Relaxed crystal structures

ZrAg4As3 (I4/mmm), relaxed in r2SCAN+rVV10:
{"group": "I4/mmm", "cell": {"a": 3.858, "c": 21.234}, "sites": [["Zr", "2a", 0, 0, 0], ["Ag", "4e", 0, 0, 0.2543], ["Ag", "4e", 0, 0, 0.3792], ["As", "2b", 0, 0, 0.5], ["As", "4e", 0, 0, 0.1354]]}

ZrAg4As3 (R-3m), relaxed in r2SCAN+rVV10:
{"group": "R-3m", "cell": {"a": 4.154, "c": 31.938}, "sites": [["Zr", "3a", 0, 0, 0], ["As", "3b", 0, 0, 0.5], ["As", "6c", 0, 0, 0.2883], ["Ag", "6c", 0, 0, 0.4135], ["Ag", "6c", 0, 0, 0.2013]]}

ZrAg4As3 (Cmcm), relaxed in r2SCAN+rVV10:
{"group": "Cmcm", "cell": {"a": 3.883, "b": 38.571, "c": 3.901}, "sites": [["Ag", "4c", 0, 0.0283, 0.25], ["Ag", "4c", 0, 0.4717, 0.25], ["Ag", "4c", 0, 0.9169, 0.25], ["Ag", "4c", 0, 0.5861, 0.25], ["As", "4c", 0, 0.1466, 0.25], ["As", "4c", 0, 0.3532, 0.25], ["Zr", "4c", 0, 0.797, 0.25], ["As", "4c", 0, 0.7239, 0.25]]}

ZrAg4As3 (P21/m), relaxed in r2SCAN+rVV10:
{"group": "P2_1/m", "cell": {"a": 6.718, "b": 3.719, "c": 23.306, "beta": 89.46}, "sites": [["As", "2e", 0.6193, 0.25, 0.0172], ["As", "2e", 0.9111, 0.75, 0.06], ["Zr", "2e", 0.2207, 0.25, 0.062], ["Zr", "2e", 0.7241, 0.25, 0.1332], ["As", "2e", 0.4025, 0.75, 0.1336], ["As", "2e", 0.1233, 0.25, 0.1817], ["As", "2e", 0.8676, 0.75, 0.2156], ["As", "2e", 0.5862, 0.25, 0.2545], ["Ag", "2e", 0.2741, 0.75, 0.2755], ["Ag", "2e", 0.9628, 0.25, 0.3133], ["Ag", "2e", 0.6501, 0.75, 0.3406], ["Ag", "2e", 0.3455, 0.25, 0.3689], ["Ag", "2e", 0.0547, 0.75, 0.3996], ["Ag", "2e", 0.7514, 0.25, 0.4269], ["Ag", "2e", 0.4532, 0.75, 0.4561], ["Ag", "2e", 0.1518, 0.25, 0.4865]]}

ZrAg4As3 (Pm), relaxed in r2SCAN+rVV10:
{"group": "Pm", "cell": {"a": 6.747, "b": 3.719, "c": 58.694, "beta": 90.71}, "sites": [["As", "1a", 0.617, 0, 0.0065], ["As", "1b", 0.9038, 0.5, 0.0269], ["Zr", "1a", 0.2172, 0, 0.0269], ["Zr", "1a", 0.7209, 0, 0.0547], ["As", "1b", 0.4087, 0.5, 0.0562], ["As", "1a", 0.1212, 0, 0.0729], ["As", "1b", 0.883, 0.5, 0.0862], ["As", "1a", 0.5885, 0, 0.1028], ["Zr", "1b", 0.2767, 0.5, 0.1045], ["Zr", "1b", 0.7791, 0.5, 0.1321], ["As", "1a", 0.0909, 0, 0.134], ["As", "1b", 0.3872, 0.5, 0.1505], ["As", "1a", 0.6263, 0, 0.1635], ["As", "1b", 0.9247, 0.5, 0.18], ["Zr", "1a", 0.2362, 0, 0.182], ["Zr", "1a", 0.7392, 0, 0.2094], ["As", "1b", 0.4282, 0.5, 0.2114], ["As", "1a", 0.1339, 0, 0.2278], ["As", "1b", 0.8977, 0.5, 0.2408], ["As", "1a", 0.6042, 0, 0.2573], ["Zr", "1b", 0.293, 0.5, 0.2592], ["Zr", "1b", 0.7965, 0.5, 0.2868], ["As", "1a", 0.1072, 0, 0.2885], ["As", "1b", 0.4067, 0.5, 0.3051], ["As", "1a", 0.6458, 0, 0.3184], ["As", "1b", 0.9408, 0.5, 0.3352], ["Zr", "1a", 0.2504, 0, 0.3363], ["Zr", "1a", 0.7582, 0, 0.3643], ["As", "1b", 0.4381, 0.5, 0.3648], ["As", "1a", 0.1596, 0, 0.3837], ["As", "1b", 0.9089, 0.5, 0.397], ["As", "1a", 0.632, 0, 0.4125], ["Ag", "1b", 0.3251, 0.5, 0.421], ["Ag", "1a", 1.0149, 0, 0.4355], ["Ag", "1b", 0.7052, 0.5, 0.4467], ["Ag", "1a", 0.4019, 0, 0.4578], ["Ag", "1b", 0.1131, 0.5, 0.4698], ["Ag", "1a", 0.8136, 0, 0.4808], ["Ag", "1b", 0.5167, 0.5, 0.4923], ["Ag", "1a", 0.2174, 0, 0.5042], ["Ag", "1b", 0.9173, 0.5, 0.5154], ["Ag", "1a", 0.6183, 0, 0.527], ["Ag", "1b", 0.3201, 0.5, 0.5384], ["Ag", "1a", 1.0205, 0, 0.5498], ["Ag", "1b", 0.7227, 0.5, 0.5614], ["Ag", "1a", 0.4238, 0, 0.5728], ["Ag", "1b", 0.1249, 0.5, 0.5842], ["Ag", "1a", 0.8268, 0, 0.5958], ["Ag", "1b", 0.5277, 0.5, 0.6072], ["Ag", "1a", 0.2291, 0, 0.6186], ["Ag", "1b", 0.9306, 0.5, 0.6302], ["Ag", "1a", 0.6312, 0, 0.6416], ["Ag", "1b", 0.3324, 0.5, 0.6531], ["Ag", "1a", 1.0341, 0, 0.6646], ["Ag", "1b", 0.7346, 0.5, 0.676], ["Ag", "1a", 0.4359, 0, 0.6875], ["Ag", "1b", 0.1377, 0.5, 0.6991], ["Ag", "1a", 0.8386, 0, 0.7103], ["Ag", "1b", 0.5404, 0.5, 0.7219], ["Ag", "1a", 0.2417, 0, 0.7335], ["Ag", "1b", 0.9426, 0.5, 0.7447], ["Ag", "1a", 0.6446, 0, 0.7564], ["Ag", "1b", 0.3459, 0.5, 0.7679], ["Ag", "1a", 1.0466, 0, 0.7792], ["Ag", "1b", 0.7497, 0.5, 0.7908], ["Ag", "1a", 0.4479, 0, 0.8021], ["Ag", "1b", 1.148, 0.5, 0.8138], ["Ag", "1a", 0.8521, 0, 0.8258], ["Ag", "1b", 0.5475, 0.5, 0.8357], ["Ag", "1a", 0.2562, 0, 0.8487], ["Ag", "1b", 0.9586, 0.5, 0.8605], ["Ag", "1a", 0.6406, 0, 0.8689], ["As", "1b", 0.5002, 0.5, 0.8998], ["As", "1a", 1.0304, 0, 0.8913], ["As", "1a", 0.7159, 0, 0.9155], ["As", "1b", 1.1617, 0.5, 0.93], ["As", "1b", 0.8715, 0.5, 0.959], ["As", "1a", 1.0532, 0, 0.9782], ["As", "1a", 0.3375, 0, 0.9511], ["As", "1b", 0.3843, 0.5, 0.9952]]}

ZrAg4As3 (P21/m), relaxed in r2SCAN+rVV10:
{"group": "P2_1/m", "cell": {"a": 3.919, "b": 3.851, "c": 97.478, "beta": 89.31}, "sites": [["Ag", "2e", -0.0034, 0.25, 0.0111], ["Ag", "2e", 0.4966, 0.75, 0.0111], ["Ag", "2e", -0.0101, 0.75, 0.0334], ["Ag", "2e", 0.4899, 0.25, 0.0334], ["Ag", "2e", -0.0168, 0.25, 0.0557], ["Ag", "2e", 0.4832, 0.75, 0.0557], ["Ag", "2e", -0.0236, 0.75, 0.078], ["Ag", "2e", 0.4764, 0.25, 0.078], ["Ag", "2e", -0.0303, 0.25, 0.1002], ["Ag", "2e", 0.4697, 0.75, 0.1003], ["Ag", "2e", -0.037, 0.75, 0.1225], ["Ag", "2e", 0.463, 0.25, 0.1225], ["Ag", "2e", -0.0437, 0.25, 0.1448], ["Ag", "2e", 0.4563, 0.75, 0.1448], ["Ag", "2e", -0.0504, 0.75, 0.1671], ["Ag", "2e", 0.4496, 0.25, 0.1671], ["Ag", "2e", -0.057, 0.25, 0.1894], ["Ag", "2e", 0.443, 0.75, 0.1894], ["Ag", "2e", -0.0637, 0.75, 0.2118], ["Ag", "2e", 0.4363, 0.25, 0.2119], ["As", "2e", -0.0697, 0.25, 0.2324], ["Zr", "2e", 0.4276, 0.75, 0.2414], ["As", "2e", -0.079, 0.75, 0.2627], ["As", "2e", 0.4211, 0.25, 0.2628], ["Zr", "2e", -0.0864, 0.25, 0.2848], ["As", "2e", 0.4125, 0.75, 0.2935], ["As", "2e", -0.1067, 0.25, 0.3139], ["Zr", "2e", 0.3921, 0.75, 0.3226], ["As", "2e", -0.1151, 0.75, 0.3446], ["As", "2e", 0.385, 0.25, 0.3447], ["Zr", "2e", -0.1208, 0.25, 0.3666], ["As", "2e", 0.3755, 0.75, 0.3754], ["As", "2e", -0.1059, 0.25, 0.3958], ["Zr", "2e", 0.3951, 0.75, 0.404], ["As", "2e", -0.111, 0.75, 0.4265], ["As", "2e", 0.3005, 0.25, 0.4278], ["As", "2e", 0.3469, 0.25, 0.458], ["As", "2e", 0.7663, 0.75, 0.4579], ["As", "2e", 1.2504, 0.25, 0.4841], ["As", "2e", 0.8388, 0.75, 0.4837]]}

Zr2Ag9As5 (P21/m), no spin, relaxed in r2SCAN+rVV10:
{"group": "P2_1/m", "cell": {"a": 6.783, "b": 3.689, "c": 23.125, "beta": 93.16}, "sites": [["As", "2e", 0.6224, 0.25, 0.0153], ["As", "2e", 0.9284, 0.75, 0.0575], ["Zr", "2e", 0.237, 0.25, 0.0654], ["Zr", "2e", 0.7507, 0.25, 0.1294], ["As", "2e", 0.4415, 0.75, 0.1386], ["As", "2e", 0.1349, 0.25, 0.1846], ["As", "2e", 0.8695, 0.75, 0.2164], ["Ag", "2e", 0.532, 0.25, 0.246], ["Ag", "2e", 0.2291, 0.75, 0.2775], ["Ag", "2e", 0.9112, 0.25, 0.3114], ["Ag", "2e", 0.6155, 0.75, 0.3397], ["Ag", "2e", 0.3259, 0.25, 0.3668], ["Ag", "2e", 0.0345, 0.75, 0.3971], ["Ag", "2e", 0.7398, 0.25, 0.427], ["Ag", "2e", 0.4422, 0.75, 0.4563], ["Ag", "2e", 0.1477, 0.25, 0.485]]}

ZrAg5As2 (P21/m), no spin, relaxed in r2SCAN+rVV10:
{"group": "P2_1/m", "cell": {"a": 6.607, "b": 3.841, "c": 22.912, "beta": 94.79}, "sites": [["As", "2e", 0.6234, 0.25, 0.0114], ["As", "2e", 0.9359, 0.75, 0.0553], ["Zr", "2e", 0.2486, 0.25, 0.0708], ["Zr", "2e", 0.7639, 0.25, 0.1239], ["As", "2e", 0.478, 0.75, 0.1399], ["As", "2e", 0.0872, 0.25, 0.1969], ["Ag", "2e", 0.7946, 0.75, 0.2259], ["Ag", "2e", 0.4853, 0.25, 0.2453], ["Ag", "2e", 0.1968, 0.75, 0.2813], ["Ag", "2e", 0.8951, 0.25, 0.3134], ["Ag", "2e", 0.605, 0.75, 0.3384], ["Ag", "2e", 0.3176, 0.25, 0.3686], ["Ag", "2e", 0.0255, 0.75, 0.398], ["Ag", "2e", 0.7313, 0.25, 0.4279], ["Ag", "2e", 0.4397, 0.75, 0.4561], ["Ag", "2e", 0.1461, 0.25, 0.4853]]}

ZrAg4As3 (Pm), relaxed in r2SCAN+rVV10:
{"group": "Pm", "cell": {"a": 6.742, "b": 3.719, "c": 59.592, "beta": 90.78}, "sites": [["As", "1a", 0.8777, 0, 0.0146], ["As", "1b", 1.16, 0.5, 0.0331], ["Zr", "1a", 0.4751, 0, 0.0354], ["Zr", "1a", 0.9768, 0, 0.0615], ["As", "1b", 0.6658, 0.5, 0.0636], ["As", "1a", 0.3729, 0, 0.0801], ["As", "1b", 1.1364, 0.5, 0.0927], ["As", "1a", 0.8419, 0, 0.109], ["Zr", "1b", 0.5312, 0.5, 0.1109], ["Zr", "1b", 1.0341, 0.5, 0.1379], ["As", "1a", 0.3455, 0, 0.14], ["As", "1b", 0.6435, 0.5, 0.1561], ["As", "1a", 0.8824, 0, 0.1689], ["As", "1b", 1.1807, 0.5, 0.1851], ["Zr", "1a", 0.4921, 0, 0.1871], ["Zr", "1a", 0.9954, 0, 0.214], ["As", "1b", 0.6844, 0.5, 0.2161], ["As", "1a", 0.3902, 0, 0.2323], ["As", "1b", 1.1543, 0.5, 0.245], ["As", "1a", 0.8597, 0, 0.2611], ["Zr", "1b", 0.5489, 0.5, 0.2633], ["Zr", "1b", 1.0523, 0.5, 0.2901], ["As", "1a", 0.3642, 0, 0.2923], ["As", "1b", 0.6613, 0.5, 0.3085], ["As", "1a", 0.901, 0, 0.3209], ["As", "1b", 0.2011, 0.5, 0.3372], ["Zr", "1a", 0.5096, 0, 0.3399], ["Zr", "1a", 1.0136, 0, 0.3651], ["As", "1b", 0.7014, 0.5, 0.3682], ["As", "1a", 0.3917, 0, 0.3864], ["As", "1b", 0.1187, 0.5, 0.3988], ["Ag", "1a", 0.7818, 0, 0.4105], ["Ag", "1b", 0.4735, 0.5, 0.4224], ["Ag", "1a", 0.1549, 0, 0.4358], ["Ag", "1b", 0.8552, 0.5, 0.4463], ["Ag", "1a", 0.5624, 0, 0.4568], ["Ag", "1b", 0.2678, 0.5, 0.4688], ["Ag", "1a", 0.9686, 0, 0.4801], ["Ag", "1b", 0.668, 0.5, 0.4913], ["Ag", "1a", 0.3707, 0, 0.5027], ["Ag", "1b", 1.0721, 0.5, 0.514], ["Ag", "1a", 0.7736, 0, 0.5251], ["Ag", "1b", 0.4748, 0.5, 0.5365], ["Ag", "1a", 0.1769, 0, 0.5479], ["Ag", "1b", 0.8782, 0.5, 0.5591], ["Ag", "1a", 0.5806, 0, 0.5703], ["Ag", "1b", 0.2825, 0.5, 0.5816], ["Ag", "1a", 0.984, 0, 0.5929], ["Ag", "1b", 0.6857, 0.5, 0.6042], ["Ag", "1a", 0.3871, 0, 0.6155], ["Ag", "1b", 0.0887, 0.5, 0.6268], ["Ag", "1a", 0.7906, 0, 0.6381], ["Ag", "1b", 0.492, 0.5, 0.6494], ["Ag", "1a", 0.1941, 0, 0.6607], ["Ag", "1b", 0.8955, 0.5, 0.672], ["Ag", "1a", 0.5968, 0, 0.6833], ["Ag", "1b", 0.2983, 0.5, 0.6947], ["Ag", "1a", 1.0004, 0, 0.706], ["Ag", "1b", 0.7019, 0.5, 0.717], ["Ag", "1a", 0.4049, 0, 0.7285], ["Ag", "1b", 0.1061, 0.5, 0.7397], ["Ag", "1a", 0.8059, 0, 0.7508], ["Ag", "1b", 0.5106, 0.5, 0.7627], ["Ag", "1a", 0.2146, 0, 0.7736], ["Ag", "1b", 0.9125, 0.5, 0.7842], ["Ag", "1a", 0.6174, 0, 0.7972], ["Ag", "1b", 0.3217, 0.5, 0.8081], ["Ag", "1a", 0.0148, 0, 0.8171], ["Ag", "1b", 0.7212, 0.5, 0.8316], ["Ag", "1a", 0.4233, 0, 0.8424], ["Ag", "1b", 0.1163, 0.5, 0.85], ["As", "1b", 0.8067, 0.5, 0.8768], ["As", "1a", 0.29, 0, 0.886], ["As", "1b", 0.4369, 0.5, 0.909], ["As", "1a", 0.9425, 0, 0.9001], ["As", "1a", 0.6506, 0, 0.9461], ["As", "1b", 1.1773, 0.5, 0.9397], ["As", "1b", 0.8063, 0.5, 0.968], ["As", "1a", 0.319, 0, 0.9632], ["As", "1b", 0.619, 0.5, 1.0042]]}

ZrAg4As3 (P21/m), relaxed in r2SCAN+rVV10:
{"group": "P2_1/m", "cell": {"a": 6.844, "b": 3.676, "c": 23.143, "beta": 93.02}, "sites": [["As", "2e", 0.6217, 0.25, 0.0152], ["As", "2e", 0.9282, 0.75, 0.0567], ["Zr", "2e", 0.2361, 0.25, 0.0656], ["Zr", "2e", 0.7492, 0.25, 0.1289], ["As", "2e", 0.4426, 0.75, 0.1381], ["As", "2e", 0.1289, 0.25, 0.1834], ["As", "2e", 0.8654, 0.75, 0.2164], ["Ag", "2e", 0.5276, 0.25, 0.2438], ["Ag", "2e", 0.2271, 0.75, 0.2747], ["Ag", "2e", 0.9086, 0.25, 0.3101], ["Ag", "2e", 0.6077, 0.75, 0.3372], ["Ag", "2e", 0.3171, 0.25, 0.3638], ["Ag", "2e", 0.0404, 0.75, 0.3976], ["As", "2e", 0.7498, 0.25, 0.4249], ["Ag", "2e", 0.4479, 0.75, 0.453], ["Ag", "2e", 0.1567, 0.25, 0.4867]]}

ZrAg4As3 (Cm), relaxed in r2SCAN+rVV10:
{"group": "Cm", "cell": {"a": 119.782, "b": 3.713, "c": 6.748, "beta": 90.53}, "sites": [["Zr", "2a", 0, 0, 0], ["Zr", "2a", 0.013, 0, 0.5008], ["Zr", "2a", 0.0755, 0, 0.0115], ["Zr", "2a", 0.0889, 0, 0.5137], ["Zr", "2a", 0.1515, 0, 0.0231], ["Zr", "2a", 0.1641, 0, 0.5246], ["Zr", "2a", 0.5376, 0, 0.0538], ["Zr", "2a", 0.551, 0, 0.5558], ["Zr", "2a", 0.6134, 0, 0.0659], ["Zr", "2a", 0.6267, 0, 0.5681], ["Ag", "2a", 0.1958, 0, 0.0159], ["Ag", "2a", 0.2061, 0, 0.4033], ["Ag", "2a", 0.2179, 0, 0.8114], ["Ag", "2a", 0.2292, 0, 0.2149], ["Ag", "2a", 0.2402, 0, 0.6172], ["Ag", "2a", 0.2516, 0, 0.0196], ["Ag", "2a", 0.2628, 0, 0.4224], ["Ag", "2a", 0.2741, 0, 0.8249], ["Ag", "2a", 0.2853, 0, 0.2273], ["Ag", "2a", 0.2966, 0, 0.6295], ["Ag", "2a", 0.3078, 0, 0.0308], ["Ag", "2a", 0.3191, 0, 0.4332], ["Ag", "2a", 0.3304, 0, 0.8357], ["Ag", "2a", 0.3415, 0, 0.2378], ["Ag", "2a", 0.3528, 0, 0.6409], ["Ag", "2a", 0.3643, 0, 0.0445], ["Ag", "2a", 0.375, 0, 0.4445], ["Ag", "2a", 0.3869, 0, 0.8528], ["Ag", "2a", 0.3986, 0, 0.2517], ["Ag", "2a", 0.4077, 0, 0.6463], ["Ag", "2a", 0.6884, 0, 0.3069], ["Ag", "2a", 0.7014, 0, 0.7035], ["Ag", "2a", 0.7122, 0, 0.1117], ["Ag", "2a", 0.7232, 0, 0.5118], ["Ag", "2a", 0.7347, 0, 0.9166], ["Ag", "2a", 0.746, 0, 0.3194], ["Ag", "2a", 0.7572, 0, 0.7207], ["Ag", "2a", 0.7684, 0, 0.124], ["Ag", "2a", 0.7797, 0, 0.5263], ["Ag", "2a", 0.7909, 0, 0.9282], ["Ag", "2a", 0.8022, 0, 0.3304], ["Ag", "2a", 0.8135, 0, 0.7322], ["Ag", "2a", 0.8247, 0, 0.1342], ["Ag", "2a", 0.836, 0, 0.5371], ["Ag", "2a", 0.8472, 0, 0.9402], ["Ag", "2a", 0.8583, 0, 0.3402], ["Ag", "2a", 0.8697, 0, 0.7475], ["Ag", "2a", 0.8815, 0, 0.1489], ["Ag", "2a", 0.8914, 0, 0.5453], ["Ag", "2a", 0.904, 0, 0.9536], ["As", "2a", 0.0222, 0, 0.8964], ["As", "2a", 0.0366, 0, 0.3644], ["As", "2a", 0.052, 0, 0.8669], ["As", "2a", 0.0664, 0, 0.4028], ["As", "2a", 0.0979, 0, 0.9081], ["As", "2a", 0.1123, 0, 0.3765], ["As", "2a", 0.1278, 0, 0.8795], ["As", "2a", 0.142, 0, 0.4151], ["As", "2a", 0.1746, 0, 0.9166], ["As", "2a", 0.4211, 0, 0.3369], ["As", "2a", 0.4371, 0, 0.965], ["As", "2a", 0.4524, 0, 0.7046], ["As", "2a", 0.4664, 0, 0.3324], ["As", "2a", 0.4845, 0, 0.1467], ["As", "2a", 0.4988, 0, 0.6856], ["As", "2a", 0.514, 0, 0.1902], ["As", "2a", 0.5285, 0, 0.6594], ["As", "2a", 0.56, 0, 0.1641], ["As", "2a", 0.5745, 0, 0.7003], ["As", "2a", 0.5899, 0, 0.2028], ["As", "2a", 0.6043, 0, 0.6716], ["As", "2a", 0.6358, 0, 0.1758], ["As", "2a", 0.6501, 0, 0.7139], ["As", "2a", 0.6655, 0, 0.2149], ["As", "2a", 0.6798, 0, 0.6753], ["As", "2a", 0.9257, 0, 0.8181], ["As", "2a", 0.9327, 0, 0.4707], ["As", "2a", 0.9555, 0, 0.1766], ["As", "2a", 0.9641, 0, 0.8451], ["As", "2a", 0.9896, 0, 0.4043]]}

Zr2Ag9As5 (P21/m), no spin, relaxed in r2SCAN+rVV10:
{"group": "P2_1/m", "cell": {"a": 6.802, "b": 3.662, "c": 23.708, "beta": 91.57}, "sites": [["As", "2e", 0.6213, 0.25, 0.0154], ["As", "2e", 0.9213, 0.75, 0.0563], ["Zr", "2e", 0.2302, 0.25, 0.0634], ["Zr", "2e", 0.7359, 0.25, 0.1268], ["As", "2e", 0.4282, 0.75, 0.1345], ["As", "2e", 0.1307, 0.25, 0.18], ["As", "2e", 0.8917, 0.75, 0.2065], ["Ag", "2e", 0.5264, 0.75, 0.2494], ["Ag", "2e", 0.2375, 0.25, 0.2873], ["Ag", "2e", 0.926, 0.75, 0.3156], ["Ag", "2e", 0.6257, 0.25, 0.3394], ["Ag", "2e", 0.3367, 0.75, 0.3714], ["Ag", "2e", 0.0389, 0.25, 0.4001], ["Ag", "2e", 0.7405, 0.75, 0.4266], ["Ag", "2e", 0.4449, 0.25, 0.4577], ["Ag", "2e", 0.1492, 0.75, 0.4865]]}

ZrAg4As3 (P21/c), relaxed in r2SCAN+rVV10:
{"group": "P2_1/c", "cell": {"a": 40.063, "b": 5.518, "c": 5.3, "beta": 91.99}, "sites": [["Zr", "4e", 0.1147, 0.0005, 0.3206], ["Zr", "4e", 0.2206, 0.4998, 0.3463], ["Ag", "4e", 0.2958, 0.143, 0.0935], ["Ag", "4e", 0.2961, 0.6428, 0.1359], ["Ag", "4e", 0.354, 0.119, 0.4344], ["Ag", "4e", 0.3547, 0.6191, 0.4393], ["Ag", "4e", 0.4125, 0.127, 0.76], ["Ag", "4e", 0.4127, 0.6266, 0.7646], ["Ag", "4e", 0.4706, 0.124, 0.0861], ["Ag", "4e", 0.4711, 0.6245, 0.0888], ["As", "4e", 0.0329, 0.0493, 0.7489], ["As", "4e", 0.0409, 0.0037, 0.2958], ["As", "4e", 0.0941, 0.4988, 0.3156], ["As", "4e", 0.1682, 0.2502, 0.5843], ["As", "4e", 0.1681, 0.7501, 0.0819], ["As", "4e", 0.2432, 0.5005, 0.8529]]}
